Relaxed surfaces of CaNiN (P42/mmc)

Miller indices refer to the conventional cell with roughly a = 3.6 Å, c = 7.0 Å. A slab's termination, or an adsorbate's site, needn't be the most stable one. Unless it was free, the lattice is the bulk crystal's, which may come from another functional.

A (001) slab with H added as an adsorbate (Ca8HN8Ni8), relaxed in RPBE with the first 19 atoms held:
25
Lattice="5.0746 0 0 0 5.0746 0 0 0 29.3814" pbc="T T F"
Ca 0 0 6.542
Ni 2.537 0 8.051
N 1.24 1.24 8.082
Ni 0 2.537 8.051
N 3.834 3.834 8.082
Ca 2.537 2.537 9.749
Ca 0 0 9.927
Ni 2.537 0 11.648
N 3.799 1.276 11.645
Ni 0 2.537 11.648
N 1.276 3.799 11.645
Ca 2.537 2.537 13.416
Ca 0 0 13.465
Ni 2.537 0 15.233
N 1.262 1.262 15.236
Ni 0 2.537 15.233
N 3.813 3.813 15.236
Ca 2.537 2.537 16.954
Ca 0 0 17.132
N 3.797 1.277 18.774
Ni 2.592 0.004 18.867
Ni 5.07 2.482 18.867
N 1.219 3.855 19.019
H 0.612 4.462 19.615
Ca 2.61 2.464 20.406

A (001) slab with H added as an adsorbate (Ca8HN8Ni8), relaxed in RPBE with the first 19 atoms held:
25
Lattice="5.0746 0 0 0 5.0746 0 0 0 29.3814" pbc="T T F"
Ca 0 0 6.542
Ni 2.537 0 8.051
N 1.24 1.24 8.082
Ni 0 2.537 8.051
N 3.834 3.834 8.082
Ca 2.537 2.537 9.749
Ca 0 0 9.927
Ni 2.537 0 11.648
N 3.799 1.276 11.645
Ni 0 2.537 11.648
N 1.276 3.799 11.645
Ca 2.537 2.537 13.416
Ca 0 0 13.465
Ni 2.537 0 15.233
N 1.262 1.262 15.236
Ni 0 2.537 15.233
N 3.813 3.813 15.236
Ca 2.537 2.537 16.954
Ca 0 0 17.132
Ni 2.538 0 18.762
N 3.744 1.296 18.756
N 1.332 3.779 18.756
Ni 0 2.537 19.05
Ca 2.538 2.539 20.367
H 0 2.538 20.681

A (001) slab with OH added as an adsorbate (Ca8HN8Ni8O), relaxed in RPBE with the first 19 atoms held:
26
Lattice="5.0746 0 0 0 5.0746 0 0 0 29.3814" pbc="T T F"
Ca 0 0 6.542
Ni 2.537 0 8.051
N 1.24 1.24 8.082
Ni 0 2.537 8.051
N 3.834 3.834 8.082
Ca 2.537 2.537 9.749
Ca 0 0 9.927
Ni 2.537 0 11.648
N 3.799 1.276 11.645
Ni 0 2.537 11.648
N 1.276 3.799 11.645
Ca 2.537 2.537 13.416
Ca 0 0 13.465
Ni 2.537 0 15.233
N 1.262 1.262 15.236
Ni 0 2.537 15.233
N 3.813 3.813 15.236
Ca 2.537 2.537 16.954
Ca 0 0 17.132
Ni 0.003 2.537 18.741
Ni 2.536 0 18.754
N 3.761 1.312 18.766
N 1.315 3.763 18.778
Ca 2.555 2.512 20.663
O 4 2.969 22.07
H 4.272 3.385 22.897

A (001) slab with OH added as an adsorbate (Ca8HN8Ni8O), relaxed in RPBE with the first 19 atoms held:
26
Lattice="5.0746 0 0 0 5.0746 0 0 0 29.3814" pbc="T T F"
Ca 0 0 6.542
Ni 2.537 0 8.051
N 1.24 1.24 8.082
Ni 0 2.537 8.051
N 3.834 3.834 8.082
Ca 2.537 2.537 9.749
Ca 0 0 9.927
Ni 2.537 0 11.648
N 3.799 1.276 11.645
Ni 0 2.537 11.648
N 1.276 3.799 11.645
Ca 2.537 2.537 13.416
Ca 0 0 13.465
Ni 2.537 0 15.233
N 1.262 1.262 15.236
Ni 0 2.537 15.233
N 3.813 3.813 15.236
Ca 2.537 2.537 16.954
Ca 0 0 17.132
Ni 0 2.537 18.731
Ni 2.537 0 18.768
N 3.744 1.319 18.768
N 1.33 3.755 18.768
Ca 2.537 2.537 20.656
O 0 2.537 21.579
H 0 2.537 22.553
